Relaxed structures from a DFT study of gaseous TaCl4(OCH2CF3); name: tetrachloro(2,2,2-trifluoroethoxo)tantalum

They can include metastable forms and fragments. An ion may have rearranged or come apart. Learned potentials proposed many of the starting structures.

The neutral form of TaCl4(OCH2CF3) (2 C, 4 Cl, 3 F, 2 H, 1 O and 1 Ta atoms, singlet), relaxed in ωB97X-D3(BJ):
13
pbc="F F F"
Ta 0.249 -1.774 0.881
Cl 0.668 -4.056 0.978
Cl -1.204 -2.234 -0.852
Cl 2.454 -1.331 0.557
Cl -0.471 -1.723 3.035
F 1.244 2.272 -0.209
C 0.281 1.742 -0.98
F -0.278 2.736 -1.694
F 0.866 0.889 -1.84
C -0.79 1.043 -0.149
O -0.222 0.011 0.588
H -1.551 0.64 -0.838
H -1.249 1.785 0.523

The cation of TaCl4(OCH2CF3) (2 C, 4 Cl, 3 F, 2 H, 1 O and 1 Ta atoms, charge +1, doublet), relaxed in ωB97X-D3(BJ):
13
pbc="F F F"
Ta -0.148 -1.643 0.184
Cl 0.393 -2.156 2.469
Cl -1.229 -3.393 -0.625
Cl 1.97 -2.054 -0.42
Cl -1.762 -0.954 1.866
F 0.807 0.559 0.948
C 0.691 1.518 -0.076
F 0.607 2.697 0.502
F 1.805 1.428 -0.785
C -0.562 1.153 -0.875
O -0.624 -0.262 -0.934
H -0.496 1.565 -1.892
H -1.453 1.542 -0.361

The anion of TaCl4(OCH2CF3) (2 C, 4 Cl, 3 F, 2 H, 1 O and 1 Ta atoms, charge -1, doublet), relaxed in ωB97X-D3(BJ):
13
pbc="F F F"
Ta 1.884 -0.32 0.744
Cl 3.66 0.377 -0.622
Cl 2.192 1.584 2.185
Cl 2.484 -1.79 2.472
Cl 1.492 -2.218 -0.728
F -2.151 1.844 -0.077
C -1.809 0.81 -0.869
F -2.959 0.33 -1.409
F -1.071 1.304 -1.878
C -1.098 -0.303 -0.113
O 0.069 0.166 0.463
H -0.893 -1.12 -0.826
H -1.8 -0.665 0.658

The neutral form of TaCl3(OCH2CF3) (2 C, 3 Cl, 3 F, 2 H, 1 O and 1 Ta atoms, doublet), relaxed in ωB97X-D3(BJ):
12
pbc="F F F"
Ta -0.04 -1.98 -0.103
Cl -1.889 -2.855 -1.139
Cl 0.952 -2.849 1.773
Cl 1.572 -2.404 -1.671
F 0.174 1.227 -1.575
C 0.436 1.54 -0.295
F 0.526 2.872 -0.201
F 1.636 1.014 0.007
C -0.645 1.017 0.637
O -0.727 -0.374 0.574
H -1.598 1.462 0.339
H -0.398 1.33 1.655

The cation of TaCl3(OCH2CF3) (2 C, 3 Cl, 3 F, 2 H, 1 O and 1 Ta atoms, charge +1, singlet), relaxed in ωB97X-D3(BJ):
12
pbc="F F F"
Ta -1.082 -1.646 0.413
Cl 0.042 -2.783 -1.117
Cl -3.245 -2.114 0.264
Cl -0.336 -2.173 2.432
F 1.243 0.431 -1.704
C 1.27 0.964 -0.478
F 2.054 2.028 -0.474
F 1.784 0.029 0.353
C -0.135 1.337 -0.016
O -0.872 0.127 0.143
H -0.631 1.955 -0.764
H -0.09 1.846 0.947

The anion of TaCl3(OCH2CF3) (2 C, 3 Cl, 3 F, 2 H, 1 O and 1 Ta atoms, charge -1, singlet), relaxed in ωB97X-D3(BJ):
12
pbc="F F F"
Ta 0.115 -2.225 -0.415
Cl -0.525 -2.342 -2.677
Cl 0.9 -2.031 1.834
Cl 0.419 -4.569 -0.257
F -0.586 2.342 -1.199
C 0.113 2.008 -0.099
F -0.031 3.033 0.781
F 1.408 1.97 -0.448
C -0.371 0.717 0.538
O -0.238 -0.344 -0.324
H -1.42 0.879 0.814
H 0.214 0.563 1.453
